Relaxed structures from a DFT study of an O vacancy near the interface of amorphous HfO2 on amorphous InGa3Zn2O8

They can include metastable forms and reference structures, such as a clean host or a free molecule. Learned potentials proposed many of the starting structures, and made any amorphous part.

A reaction's end (Ga30H2Hf40In10O159Zn20), relaxed in r2SCAN:
261
Lattice="11 0 0 0 11 0 0 0 25.96" pbc="T T T"
O 6.293 8.375 0.044
Ga 0.9 4.87 0.158
O 0.814 1.306 0.334
Ga 1.796 9.374 0.522
H 8.481 3.683 0.637
O 0.55 8.062 0.74
O 4.279 10.979 0.67
O 4.496 5.721 0.753
O 10.355 5.823 0.761
In 9.93 2.158 0.91
O 3.407 8.439 0.946
Zn 4.8 1.865 1.01
O 7.722 9.931 1.339
H 8.551 3.626 1.412
Zn 7.302 0.855 1.727
O 1.757 5.45 1.761
O 7.279 5.861 1.799
Zn 7.19 7.925 1.782
In 9.815 9.816 1.815
O 0.998 10.371 1.929
O 6.25 2.631 2.13
Zn 5.679 4.652 2.06
Ga 4.492 9.741 2.096
Ga 1.451 1.279 2.172
O 3.171 2.053 2.217
Ga 0.145 6.786 2.237
O 9.294 0.889 2.447
O 0.423 2.909 2.38
O 9.277 7.827 2.386
In 3.267 6.813 2.513
Zn 2.728 3.892 2.662
O 5.187 8.049 2.862
O 5.731 0.055 2.988
Ga 8.549 5.087 3.115
O 1.416 7.803 3.193
O 4.263 4.978 3.397
O 3.271 10.116 3.443
O 10.382 5.55 3.474
Zn 4 0.949 3.747
Zn 7.441 2.99 3.706
Ga 1.409 9.635 3.742
Ga 0.274 4.005 3.891
O 10.267 9.744 4.044
O 1.16 0.755 4.072
In 10.053 0.855 4.497
O 1.969 4.237 4.532
In 9.056 8.033 4.514
Ga 6.723 10.674 4.469
O 8.062 6.191 4.553
Ga 5.428 7.886 4.698
O 7.073 8.902 4.677
O 3.333 6.932 4.843
O 7.98 1.019 4.933
O 10.287 2.955 5.046
O 6.425 3.584 5.226
Ga 3.51 5.1 5.18
O 3.637 1.866 5.332
O 1.593 9.373 5.616
Ga 7.047 5.202 5.707
O 5.687 6.421 5.765
O 5.854 0.239 5.987
In 1.838 1.19 6.06
Ga 2.71 8.055 6.135
Zn 4.928 2.861 6.278
O 4.529 8.719 6.32
O 9.738 7.925 6.476
O 10.776 0.35 6.58
Zn 10.988 9.352 6.715
Ga 7.416 1.132 6.768
Ga 10.422 3.412 6.817
O 3.968 4.521 6.886
Ga 4.706 10.399 7.116
O 1.024 2.655 7.338
O 10.505 5.17 7.268
O 3.002 0.008 7.443
O 7.88 5.209 7.364
Zn 5.589 7.325 7.443
O 6.266 2.306 7.62
O 9.049 2.343 7.572
Ga 9.093 6.63 7.615
O 2.017 7.442 7.724
O 8.28 10.785 7.794
Ga 9.889 0.666 8.221
O 7.369 7.681 8.2
Zn 0.905 5.89 8.265
O 5.741 10.387 8.621
In 7.647 3.595 8.716
O 0.38 9.822 8.682
Ga 4.161 4.666 8.811
O 4.521 6.665 8.907
Ga 7.423 9.436 8.858
Ga 2.179 10.327 8.944
Zn 1.751 2.653 9.035
Zn 5.447 1.504 9.21
O 3.747 2.854 9.162
O 10.178 6.901 9.209
Ga 2.825 7.387 9.466
O 5.965 4.616 9.619
O 2.344 5.459 9.598
O 3.439 9.167 9.617
O 1.931 0.776 10
Ga 10.694 8.688 10.019
O 9.896 1.023 10.053
O 7.157 2.034 10.117
O 8.924 9.341 10.129
In 6.307 6.638 10.189
O 8.849 4.152 10.462
O 6.413 8.828 10.49
O 1.31 7.828 10.606
Ga 9.544 5.864 10.679
Ga 4.852 9.875 10.698
O 4.825 0.695 10.813
O 1.119 3.146 10.774
Ga 8.297 0.917 11.029
Zn 0.47 0.445 11.162
In 3.3 2 11.218
O 8.136 6.859 11.173
Ga 1.833 4.811 11.42
Zn 7.216 3.459 11.575
O 3.534 4.033 11.684
O 10.963 5.326 11.693
Ga 7.942 8.797 11.691
O 5.072 6.688 11.877
O 0.064 9.602 11.858
In 10.264 3.138 12.024
O 7.683 10.668 12.225
O 4.517 9.363 12.413
O 8.344 2.09 12.517
Ga 4.729 5.064 12.528
Ga 1.126 8.043 12.497
O 10.97 1.29 12.839
O 2.101 6.325 12.814
O 2.807 0.938 12.936
O 6.231 4.129 12.987
Zn 5.695 8.05 13.203
O 1.283 3.724 13.341
O 10.583 7.411 13.412
O 7.597 8.231 13.386
Zn 10.358 10.395 13.475
Zn 3.452 10.223 13.643
O 9.702 4.192 13.812
Hf 0.242 5.52 13.873
Hf 7.412 0.801 14.092
Hf 1.563 1.943 14.107
O 2.102 8.62 14.056
O 4.288 5.239 14.374
Zn 8.923 7.448 14.541
O 5.729 2.021 14.71
Hf 3.176 6.926 14.703
O 8.912 10.662 14.743
Hf 5.726 4.013 15.049
O 4.92 7.934 14.977
O 0.525 10.78 15.046
O 8.472 2.129 15.338
O 6.116 10.606 15.259
O 1.66 5.674 15.357
O 3.044 2.444 15.498
O 3.289 10.577 15.535
O 7.326 5.054 15.592
O 10.071 5.945 15.617
O 0.418 2.174 15.774
Hf 9.13 4.082 15.808
Hf 9.944 0.84 16.102
Hf 4.608 0.972 16.116
O 7.951 7.855 16.166
Hf 1.561 9.456 16.154
Hf 6.173 8.858 16.415
O 2.704 7.671 16.595
O 10.994 8.101 16.698
O 5.404 3.956 17.033
O 10.969 4.113 17.049
Hf 0.693 6.202 17.076
Hf 1.843 2.982 17.155
O 10.133 10.374 17.493
O 5.975 1.214 17.596
O 5.487 7.194 17.558
O 8.446 4.273 17.724
Hf 9.143 8.485 17.738
Hf 6.862 5.637 17.795
O 9.532 1.827 17.875
O 3.514 1.86 17.886
O 4.942 9.732 17.889
O 7.504 9.697 17.88
O 2.143 10.08 17.901
O 2.2 4.825 18
Hf 3.696 8.085 18.426
O 1.062 1.773 18.572
O 8.25 6.846 18.692
Hf 5.301 2.841 18.79
Hf 10.069 3.646 18.892
O 10.764 5.763 18.901
O 1.671 7.511 18.976
Hf 10.087 0.409 19.243
Hf 6.428 10.938 19.196
Hf 2.709 0.481 19.311
O 6.096 4.774 19.415
O 10.153 8.436 19.533
O 3.854 6.46 19.668
O 6.944 2.103 19.782
Hf 1.803 5.618 19.909
O 4.665 0.926 19.979
O 3.292 9.428 20.075
O 8.371 10.804 20.101
O 0.793 10.799 20.191
O 0.757 3.887 20.294
O 8.889 4.53 20.279
O 9.866 2.079 20.439
O 4.211 3.431 20.421
Hf 9.484 6.506 20.451
Hf 0.988 8.771 20.498
O 6.151 9.723 20.887
O 2.414 1.578 21.12
Hf 4.775 5.314 21.16
Hf 7.647 3.249 21.27
O 0.437 6.788 21.255
O 8.073 7.678 21.328
Hf 0.598 2.248 21.467
O 2.689 5.562 21.729
Hf 8.1 9.625 21.788
Hf 4.402 9.027 21.864
O 10.272 9.471 21.897
Hf 4.253 1.996 21.982
O 6.67 4.891 21.977
O 5.31 7.158 22.019
O 2.333 8.43 22.109
O 6.267 2.114 22.493
O 9.154 5.727 22.504
O 4.277 10.943 22.518
O 8.749 2.764 22.906
O 4.294 3.964 22.891
Hf 7.242 6.675 22.962
O 0.55 3.445 23.051
Hf 1.69 6.751 23.051
O 0.465 0.925 23.203
O 7.137 8.738 23.452
O 8.676 10.746 23.461
Hf 10.678 10.15 23.699
Hf 9.739 4.324 23.794
O 0.388 8.22 23.896
O 3.243 1.715 23.987
O 4.299 8.899 24.035
Hf 7.119 2.189 24.376
O 0.343 5.761 24.382
O 3.143 6.349 24.401
O 5.824 5.964 24.509
Hf 1.365 2.188 24.591
Hf 3.965 10.837 24.552
O 6.103 0.298 24.704
Hf 4.204 4.478 24.777
O 8.432 6.763 24.75
O 8.015 4.013 24.925
O 1.968 10.291 24.92
Hf 7.522 9.919 25.129
Hf 10.254 7.348 25.304
O 5.461 2.978 25.404
O 2.367 3.844 25.447
Hf 4.634 7.438 25.41
O 10.732 3.449 25.453
O 9.635 9.443 25.474
O 8.25 1.245 25.832
Zn 7.316 5.584 25.849

A reaction's end (Ga30H2Hf40In10O159Zn20), relaxed in r2SCAN:
261
Lattice="11 0 0 0 11 0 0 0 25.96" pbc="T T T"
Ga 0.931 4.904 0.106
O 6.289 8.396 0.051
O 0.668 1.365 0.38
Ga 1.801 9.408 0.521
O 4.492 5.748 0.746
O 10.397 5.877 0.749
O 4.301 10.988 0.678
O 0.495 8.148 0.775
O 3.404 8.455 0.929
Zn 4.792 1.875 1.013
In 9.808 2.436 1
O 7.725 9.973 1.321
H 8.955 3.942 1.553
Zn 7.343 0.871 1.694
O 1.783 5.503 1.713
O 7.237 5.79 1.766
Zn 7.182 7.927 1.767
In 9.818 9.836 1.793
O 1.026 10.393 1.938
Zn 5.639 4.626 2.019
O 6.261 2.647 2.127
Ga 4.507 9.753 2.093
Ga 1.403 1.304 2.155
O 3.164 2.045 2.217
Ga 0.254 6.772 2.21
O 9.171 7.827 2.338
O 9.321 0.933 2.45
O 0.531 2.986 2.437
In 3.317 6.818 2.477
Zn 2.67 3.891 2.666
Ga 8.666 5.135 2.835
O 5.219 8.058 2.838
O 5.736 0.078 3.007
O 1.46 7.803 3.197
O 4.252 4.974 3.37
O 10.421 5.56 3.439
O 3.3 10.086 3.469
H 8.439 3.691 3.686
Ga 1.421 9.641 3.73
Zn 3.951 0.942 3.753
Zn 7.148 2.674 3.843
Ga 0.3 4.029 3.964
O 10.242 9.708 4.013
O 1.149 0.729 4.074
O 8.054 6.091 4.383
In 10.035 0.834 4.481
In 9.021 7.969 4.458
Ga 6.691 10.62 4.486
O 1.989 4.326 4.569
Ga 5.383 7.863 4.693
O 7.052 8.86 4.706
O 3.409 6.974 4.825
O 7.934 1.006 4.939
O 10.335 2.926 5.074
O 6.272 3.612 5.219
Ga 3.569 5.125 5.173
O 3.603 1.845 5.355
Ga 7.077 5.174 5.61
O 1.583 9.36 5.612
O 5.73 6.404 5.746
O 5.841 0.199 6.011
In 1.809 1.124 6.065
Ga 2.717 8.057 6.137
Zn 4.848 2.851 6.352
O 9.719 7.861 6.42
O 4.533 8.693 6.361
O 10.733 0.299 6.551
Zn 10.95 9.307 6.675
Ga 7.393 1.081 6.802
Ga 10.418 3.366 6.847
O 3.944 4.549 6.905
Ga 4.7 10.367 7.154
O 10.517 5.124 7.291
O 7.9 5.167 7.281
O 0.99 2.561 7.375
Zn 5.609 7.269 7.437
O 2.993 10.978 7.454
O 6.253 2.289 7.615
O 9.028 2.299 7.567
Ga 9.094 6.592 7.601
O 2.021 7.424 7.716
O 8.276 10.737 7.796
Ga 9.891 0.621 8.216
O 7.379 7.637 8.217
Zn 0.917 5.87 8.265
In 7.644 3.59 8.688
O 0.36 9.807 8.662
O 5.746 10.377 8.652
Ga 4.157 4.672 8.826
O 4.529 6.66 8.918
Ga 7.422 9.399 8.873
Zn 1.764 2.632 9.044
Ga 2.162 10.304 8.951
Zn 5.442 1.51 9.228
O 3.754 2.85 9.158
O 10.177 6.888 9.192
Ga 2.828 7.378 9.465
O 5.977 4.611 9.606
O 2.35 5.453 9.608
O 3.437 9.157 9.618
O 1.933 0.754 10.01
O 9.891 1 10.043
Ga 10.691 8.674 10.013
O 7.161 2.032 10.104
O 8.926 9.319 10.135
In 6.313 6.627 10.205
O 8.85 4.148 10.435
O 6.417 8.812 10.503
O 1.305 7.824 10.601
Ga 9.548 5.857 10.669
Ga 4.856 9.871 10.694
O 4.824 0.695 10.828
O 1.128 3.133 10.778
Ga 8.296 0.915 11.026
Zn 0.462 0.436 11.16
In 3.291 1.988 11.234
O 8.145 6.847 11.187
Ga 1.835 4.796 11.433
Zn 7.214 3.463 11.555
O 3.543 4.024 11.681
O 10.962 5.315 11.689
Ga 7.95 8.789 11.704
O 5.068 6.68 11.883
O 0.063 9.595 11.865
In 10.258 3.141 12.025
O 7.688 10.664 12.223
O 4.516 9.358 12.409
O 8.336 2.095 12.508
Ga 4.727 5.056 12.539
Ga 1.122 8.037 12.498
O 10.952 1.287 12.828
O 2.103 6.319 12.816
O 2.788 0.924 12.943
O 6.243 4.134 12.978
Zn 5.692 8.047 13.203
O 1.283 3.717 13.333
O 10.58 7.399 13.41
O 7.596 8.225 13.398
Zn 10.36 10.397 13.479
Zn 3.451 10.215 13.643
O 9.704 4.191 13.818
Hf 0.246 5.515 13.877
Hf 7.405 0.804 14.091
Hf 1.536 1.929 14.111
O 2.095 8.616 14.059
O 4.302 5.235 14.385
Zn 8.917 7.419 14.549
O 5.715 2.026 14.706
Hf 3.178 6.924 14.708
O 8.915 10.67 14.741
Hf 5.763 4.02 15.046
O 4.92 7.935 14.978
O 0.545 10.825 15.048
O 8.447 2.131 15.34
O 6.118 10.611 15.252
O 1.666 5.667 15.363
O 3.006 2.414 15.503
O 3.3 10.561 15.537
O 7.359 5.056 15.591
O 10.084 5.941 15.623
O 0.355 2.236 15.749
Hf 9.161 4.065 15.826
Hf 9.935 0.854 16.102
Hf 4.602 0.975 16.115
O 7.952 7.849 16.174
Hf 1.561 9.467 16.155
Hf 6.177 8.864 16.413
O 2.699 7.675 16.596
O 10.994 8.11 16.694
O 5.417 3.972 17.026
O 10.981 4.133 17.079
Hf 0.705 6.216 17.085
Hf 1.834 2.996 17.152
O 10.148 10.385 17.486
O 5.975 1.228 17.587
O 5.492 7.207 17.558
O 8.458 4.287 17.733
Hf 9.147 8.497 17.738
Hf 6.877 5.652 17.791
O 9.529 1.844 17.872
O 3.518 1.882 17.887
O 4.947 9.747 17.881
O 7.511 9.714 17.868
O 2.151 10.083 17.9
O 2.214 4.834 18.006
Hf 3.701 8.1 18.424
O 1.064 1.766 18.546
O 8.257 6.861 18.698
Hf 5.302 2.857 18.785
Hf 10.073 3.662 18.911
O 10.773 5.781 18.915
O 1.677 7.524 18.977
Hf 10.094 0.422 19.238
Hf 6.433 10.957 19.188
Hf 2.718 0.493 19.308
O 6.108 4.787 19.412
O 10.158 8.455 19.533
O 3.862 6.477 19.667
O 6.948 2.116 19.771
Hf 1.809 5.628 19.914
O 4.672 0.942 19.972
O 3.302 9.444 20.07
O 8.375 10.818 20.094
O 0.797 10.812 20.193
O 0.771 3.893 20.295
O 8.9 4.548 20.298
O 9.888 2.088 20.431
O 4.222 3.45 20.423
Hf 9.486 6.528 20.463
Hf 0.992 8.786 20.494
O 6.15 9.741 20.879
O 2.424 1.588 21.111
Hf 4.781 5.337 21.161
Hf 7.63 3.268 21.267
O 0.443 6.811 21.263
O 8.065 7.697 21.328
Hf 0.611 2.253 21.478
O 2.696 5.588 21.731
Hf 8.09 9.645 21.784
Hf 4.404 9.05 21.865
O 10.258 9.479 21.905
Hf 4.256 2.018 21.989
O 6.673 4.918 21.979
O 5.305 7.179 22.031
O 2.336 8.462 22.103
O 6.268 2.14 22.494
O 9.16 5.768 22.519
O 4.289 10.966 22.519
O 8.765 2.777 22.871
O 4.299 3.983 22.888
Hf 7.248 6.694 22.975
Hf 1.699 6.786 23.05
O 0.576 3.446 23.057
O 0.459 0.937 23.206
O 7.125 8.756 23.451
O 8.653 10.78 23.453
Hf 10.654 10.177 23.699
Hf 9.761 4.323 23.769
O 0.423 8.271 23.926
O 3.24 1.738 23.992
O 4.278 8.924 24.039
Hf 7.149 2.216 24.385
O 0.349 5.802 24.362
O 3.142 6.355 24.403
O 5.835 5.967 24.515
Hf 1.336 2.164 24.639
Hf 3.979 10.873 24.554
O 6.103 0.327 24.709
Hf 4.204 4.482 24.773
O 8.422 6.79 24.775
O 8.071 3.997 24.915
O 1.969 10.391 24.959
Hf 7.513 9.939 25.127
Hf 10.248 7.38 25.299
O 5.476 3.006 25.427
O 10.768 3.502 25.426
Hf 4.645 7.451 25.391
O 2.383 3.833 25.458
O 9.611 9.46 25.451
O 8.255 1.303 25.849
Zn 7.357 5.508 25.831

A reaction's end (Ga30H2Hf40In10O159Zn20), relaxed in r2SCAN:
261
Lattice="11 0 0 0 11 0 0 0 25.96" pbc="T T T"
O 6.286 8.46 0.022
Ga 0.929 4.876 0.152
O 1.065 1.368 0.391
Ga 1.806 9.397 0.518
O 4.289 0.028 0.652
O 4.53 5.785 0.721
O 0.606 8.026 0.753
O 10.344 5.86 0.917
O 3.457 8.499 0.895
Zn 4.747 1.913 0.992
In 9.573 3.057 1.398
O 7.72 9.977 1.401
Zn 7.443 0.931 1.664
O 1.86 5.514 1.692
O 7.203 5.897 1.67
Zn 7.113 7.991 1.764
In 9.799 9.883 1.807
O 0.987 10.358 1.923
Zn 5.72 4.659 2.025
O 6.275 2.684 2.082
Ga 4.514 9.814 2.062
Ga 1.412 1.372 2.176
Ga 0.492 6.785 2.24
O 3.216 2.079 2.299
O 9.091 7.729 2.314
O 9.39 1.043 2.397
In 3.454 6.831 2.415
O 0.608 3.103 2.489
Ga 8.921 5.55 2.453
Zn 2.715 3.914 2.718
O 5.242 8.129 2.843
O 5.782 0.157 3.057
O 1.66 7.861 3.17
O 4.321 5.009 3.364
O 3.337 10.147 3.456
H 8.402 3.456 3.636
O 10.598 5.769 3.567
Ga 1.486 9.673 3.695
Zn 3.973 0.973 3.797
Zn 6.732 2.399 3.886
O 1.152 0.726 4.048
Ga 0.36 4.149 4.035
O 10.191 9.68 3.972
O 8.139 5.931 4.239
In 10.036 0.835 4.446
H 8.509 3.228 4.354
In 9.053 7.87 4.439
Ga 6.729 10.538 4.491
O 2.074 4.362 4.619
Ga 5.381 7.857 4.703
O 7.085 8.788 4.718
O 3.479 6.999 4.84
O 7.938 0.959 4.943
O 10.405 2.957 5.079
O 6.211 3.587 5.214
Ga 3.665 5.159 5.186
O 3.608 1.823 5.423
Ga 7.131 5.121 5.504
O 1.592 9.361 5.583
O 5.806 6.373 5.699
O 5.865 0.146 6.009
In 1.805 1.071 6.07
Ga 2.739 8.07 6.138
Zn 4.811 2.856 6.446
O 9.737 7.819 6.402
O 4.568 8.664 6.392
O 10.726 0.273 6.506
Zn 10.948 9.286 6.643
Ga 7.405 1.031 6.812
Ga 10.442 3.341 6.869
O 3.986 4.589 6.933
O 7.928 5.128 7.202
Ga 4.723 10.342 7.174
O 10.543 5.095 7.321
O 0.98 2.482 7.405
Zn 5.651 7.187 7.417
O 3.003 10.928 7.452
O 6.274 2.26 7.607
O 9.04 2.268 7.551
Ga 9.105 6.559 7.592
O 2.035 7.44 7.717
O 8.306 10.697 7.792
Ga 9.921 0.592 8.206
O 7.404 7.599 8.22
Zn 0.933 5.884 8.278
O 0.361 9.818 8.644
In 7.663 3.581 8.662
O 5.777 10.378 8.664
Ga 4.175 4.679 8.854
O 4.556 6.661 8.922
Ga 7.442 9.37 8.874
Zn 1.794 2.621 9.049
Ga 2.172 10.288 8.962
O 3.78 2.846 9.143
Zn 5.468 1.503 9.237
O 10.192 6.887 9.18
Ga 2.855 7.38 9.466
O 6.008 4.609 9.598
O 2.373 5.46 9.613
O 3.461 9.155 9.63
O 1.956 0.742 10.014
O 9.907 0.99 10.032
Ga 10.702 8.677 10.005
O 7.186 2.031 10.091
O 8.94 9.307 10.134
In 6.332 6.621 10.22
O 8.864 4.149 10.409
O 6.437 8.802 10.504
O 1.318 7.835 10.588
Ga 9.563 5.855 10.658
Ga 4.883 9.871 10.703
O 4.844 0.696 10.837
O 1.149 3.128 10.774
Ga 8.315 0.915 11.022
Zn 0.476 0.439 11.157
In 3.307 1.983 11.244
O 8.165 6.841 11.193
Ga 1.847 4.79 11.441
Zn 7.224 3.465 11.54
O 3.565 4.025 11.661
O 10.975 5.312 11.677
Ga 7.969 8.785 11.71
O 5.076 6.684 11.886
O 0.073 9.6 11.861
In 10.265 3.144 12.018
O 7.707 10.662 12.218
O 4.549 9.369 12.42
O 8.344 2.098 12.498
Ga 4.735 5.059 12.54
Ga 1.13 8.043 12.492
O 10.955 1.29 12.818
O 2.112 6.322 12.808
O 2.788 0.922 12.946
O 6.25 4.131 12.965
Zn 5.709 8.046 13.217
O 1.294 3.722 13.322
O 10.588 7.404 13.397
O 7.611 8.221 13.399
Zn 10.366 10.402 13.478
Zn 3.467 10.215 13.646
O 9.709 4.197 13.804
Hf 0.249 5.523 13.87
O 2.106 8.621 14.049
Hf 7.403 0.801 14.092
Hf 1.53 1.93 14.109
O 4.304 5.235 14.381
Zn 8.921 7.416 14.561
O 5.71 2.026 14.696
Hf 3.181 6.928 14.707
O 8.922 10.677 14.741
Hf 5.769 4.021 15.039
O 4.919 7.94 14.981
O 0.549 10.838 15.05
O 8.439 2.135 15.337
O 6.124 10.616 15.265
O 1.662 5.674 15.36
O 2.993 2.417 15.498
O 3.313 10.563 15.537
O 7.357 5.067 15.575
O 10.077 5.954 15.608
O 0.334 2.252 15.733
Hf 9.161 4.072 15.813
Hf 9.929 0.86 16.11
Hf 4.594 0.993 16.115
O 7.944 7.872 16.176
Hf 1.564 9.476 16.153
Hf 6.168 8.871 16.435
O 2.692 7.68 16.591
O 10.989 8.123 16.688
O 5.416 3.949 17.012
Hf 1.82 3.009 17.145
O 10.97 4.145 17.067
Hf 0.701 6.23 17.084
O 5.476 7.194 17.549
O 10.133 10.396 17.498
O 5.948 1.213 17.602
O 8.447 4.284 17.709
Hf 9.14 8.507 17.746
Hf 6.867 5.649 17.788
O 9.507 1.846 17.882
O 3.497 1.896 17.887
O 4.946 9.722 17.924
O 7.499 9.717 17.894
O 2.151 10.11 17.885
O 2.202 4.842 18.004
Hf 3.685 8.091 18.426
O 1.033 1.784 18.527
O 8.244 6.858 18.685
Hf 5.284 2.859 18.789
Hf 10.058 3.658 18.901
O 10.756 5.78 18.899
O 1.656 7.518 18.964
Hf 6.415 10.957 19.218
Hf 10.08 0.431 19.253
Hf 2.674 0.518 19.313
O 6.076 4.794 19.399
O 10.145 8.448 19.536
O 3.842 6.485 19.679
O 6.924 2.11 19.78
Hf 1.792 5.629 19.916
O 4.631 0.945 19.981
O 3.253 9.428 20.074
O 8.367 10.82 20.111
O 0.789 10.799 20.162
O 0.734 3.909 20.299
O 8.854 4.535 20.254
O 4.19 3.46 20.412
Hf 9.478 6.501 20.444
O 9.858 2.095 20.466
Hf 0.977 8.783 20.504
O 6.149 9.761 20.934
O 2.351 1.642 21.107
Hf 4.766 5.337 21.162
Hf 7.628 3.255 21.285
O 0.424 6.796 21.254
O 8.078 7.694 21.309
Hf 0.549 2.32 21.544
O 2.669 5.586 21.739
Hf 4.372 9.044 21.843
Hf 8.118 9.638 21.804
O 10.29 9.508 21.9
Hf 4.209 2.017 21.974
O 6.66 4.906 21.97
O 5.321 7.186 22.007
O 2.291 8.437 22.135
O 6.226 2.13 22.469
O 9.16 5.705 22.469
O 4.164 10.96 22.472
O 4.28 3.993 22.878
Hf 7.272 6.686 22.936
O 8.69 2.825 22.951
O 0.447 3.53 23.108
Hf 1.643 6.761 23.063
O 0.435 0.968 23.241
O 7.257 8.704 23.504
O 8.689 10.767 23.466
Hf 10.681 10.17 23.72
Hf 9.67 4.381 23.902
O 0.286 8.194 23.9
O 3.196 1.743 23.969
O 4.302 8.933 23.982
Hf 7.092 2.178 24.382
O 3.132 6.392 24.387
O 0.336 5.796 24.501
O 5.825 5.989 24.462
Hf 3.909 10.876 24.51
O 5.998 0.276 24.573
Hf 1.312 2.22 24.672
O 8.512 6.522 24.73
Hf 4.185 4.513 24.752
O 1.907 10.232 24.871
O 8.056 3.871 25.117
Hf 7.495 10.03 25.151
Hf 4.659 7.495 25.336
O 5.425 3.01 25.411
O 2.383 3.882 25.431
Hf 10.207 7.387 25.37
O 9.622 9.436 25.518
O 10.722 3.464 25.583
O 8.088 1.1 25.761
Zn 7.221 5.458 25.78
